Relaxed point defects in Cu2SnBeS4 (I-4)

Each is one defect in a periodic cell, named by the atoms that it adds and removes. Nearby atoms may have rearranged, and its site needn't be the most stable one. Unless it was free, the lattice is the bulk crystal's, which may come from another functional.

One S vacancy (Be6Cu12S23Sn6), loosely relaxed in r2SCAN:
47
Lattice="2.6524 -7.9573 -5.2196 2.6524 7.9573 -5.2196 7.9573 -2.6524 5.2196" pbc="T T T"
Cu 5.31 -2.693 -7.815
Be 8.237 -0.288 -7.563
Cu 5.045 2.952 -7.572
S 6.755 -1.319 -6.658
S 3.872 1.289 -6.682
S 3.92 -4.041 -6.626
Cu 2.731 -2.649 -5.289
Cu 7.912 -2.707 -5.207
Sn 5.331 0.022 -5.189
Sn 10.626 0.007 -5.186
Cu 7.964 2.642 -5.208
Cu 2.699 2.66 -5.241
Sn 5.295 5.288 -5.213
Sn 4.938 -5.667 -4.917
S 6.521 -3.901 -3.869
S 11.958 -3.839 -3.784
S 9.288 -1.481 -3.813
S 4 -1.441 -3.802
S 6.627 1.487 -3.766
S 4.004 3.844 -3.786
Cu 7.918 -5.277 -2.684
Be 5.35 -2.67 -2.68
Be 10.603 -2.667 -2.64
Cu 7.962 -0.009 -2.598
Cu 2.727 0.086 -2.592
Be 5.27 2.642 -2.549
S 9.418 -9.201 -1.466
S 9.43 -3.975 -1.466
S 1.242 -1.304 -1.46
S 9.446 1.363 -1.451
S 6.498 -6.663 -1.44
S 4.139 -3.957 -1.433
S 6.479 -1.337 -1.442
S 4.068 1.439 -1.355
S 6.521 3.978 -1.435
Cu 10.342 5.112 -0.259
Sn 7.991 -2.616 -0.043
Cu 5.329 0.082 -0.049
Sn 7.967 2.654 -0.009
S 9.276 -6.406 1.381
S 6.662 -4.084 1.392
S 4.001 -1.173 1.38
S 9.296 -1.168 1.406
S 6.664 1.212 1.421
Be 7.959 -5.254 2.593
Cu 5.326 -2.642 2.599
Be 8.026 0.08 2.605

One S vacancy (Be6Cu12S23Sn6, charge -2), loosely relaxed in r2SCAN:
47
Lattice="2.6524 -7.9573 -5.2196 2.6524 7.9573 -5.2196 7.9573 -2.6524 5.2196" pbc="T T T"
Cu 5.353 -2.695 -7.789
Be 8.196 -0.2 -7.595
Cu 4.992 2.912 -7.564
S 6.77 -1.299 -6.658
S 3.922 -4.036 -6.636
S 3.856 1.254 -6.645
Cu 2.692 -2.692 -5.252
Cu 8.014 -2.641 -5.229
Sn 5.342 0.003 -5.166
Cu 2.735 2.705 -5.234
Cu 7.942 2.65 -5.107
Sn 4.953 -5.692 -4.942
S 6.573 -3.877 -4.008
S 4.017 -1.482 -3.797
S 9.314 -1.486 -3.753
S 4.05 3.871 -3.792
S 11.95 -3.847 -3.726
S 6.626 1.473 -3.724
Cu 7.89 -5.285 -2.731
Be 5.381 -2.773 -2.737
Be 10.565 -2.684 -2.612
Cu 2.716 0.033 -2.586
Cu 7.985 -0.02 -2.565
Be 5.253 2.655 -2.555
S 6.199 -6.422 -1.662
S 4.259 -4.19 -1.62
S 9.54 -9.248 -1.472
S 9.4 -4.021 -1.449
S 6.456 -1.384 -1.446
S 1.145 -1.204 -1.426
S 4.096 1.4 -1.378
S 9.451 1.391 -1.431
S 6.553 3.975 -1.443
Sn 2.76 -2.675 -0.162
Sn 7.876 -7.833 -0.146
Cu 10.329 5.164 -0.127
Sn 7.981 -2.636 -0.039
Cu 5.323 0.05 -0.018
Sn 7.97 2.659 0.023
S 6.64 -4.067 1.401
S 9.335 -1.177 1.358
S 6.676 1.189 1.438
S 9.252 -6.375 1.458
S 4.005 -1.15 1.452
Be 7.972 -5.192 2.611
Cu 5.35 -2.592 2.637
Be 8.064 0.027 2.61

One S vacancy (Be6Cu12S23Sn6, charge -1, atomic moments summing to 0.7 μB), loosely relaxed in r2SCAN:
47
Lattice="2.6524 -7.9573 -5.2196 2.6524 7.9573 -5.2196 7.9573 -2.6524 5.2196" pbc="T T T"
Cu 5.317 -2.686 -7.811
Be 8.222 -0.254 -7.578
Cu 5.023 2.929 -7.57
S 6.766 -1.318 -6.661
S 3.862 1.272 -6.675
S 3.92 -4.043 -6.631
Cu 2.734 -2.649 -5.282
Cu 2.711 2.676 -5.251
Cu 7.958 -2.699 -5.218
Sn 5.341 0.017 -5.185
Cu 7.915 2.629 -5.181
Sn 4.932 -5.683 -4.918
S 6.54 -3.901 -3.922
S 11.947 -3.839 -3.759
S 9.275 -1.499 -3.782
S 4.016 -1.449 -3.799
S 4.001 3.836 -3.776
S 6.614 1.474 -3.733
Cu 7.9 -5.289 -2.696
Be 5.361 -2.712 -2.702
Be 10.577 -2.676 -2.628
Cu 7.968 -0.014 -2.577
Cu 2.728 0.071 -2.592
Be 5.253 2.647 -2.543
S 9.471 -9.228 -1.486
S 6.399 -6.594 -1.495
S 4.185 -4.042 -1.508
S 9.413 -3.996 -1.456
S 1.194 -1.241 -1.451
S 9.452 1.383 -1.451
S 6.535 3.976 -1.45
S 6.468 -1.359 -1.441
S 4.077 1.42 -1.35
Cu 10.337 5.144 -0.193
Sn 7.965 -7.898 0
Sn 2.678 -2.667 -0.045
Sn 7.978 -2.633 -0.034
Cu 5.342 0.076 -0.033
Sn 7.969 2.661 -0.001
S 9.301 -6.349 1.432
S 6.64 -4.095 1.381
S 4.017 -1.152 1.412
S 9.314 -1.17 1.378
S 6.677 1.209 1.432
Be 7.967 -5.21 2.602
Cu 5.34 -2.629 2.599
Be 8.042 0.056 2.602
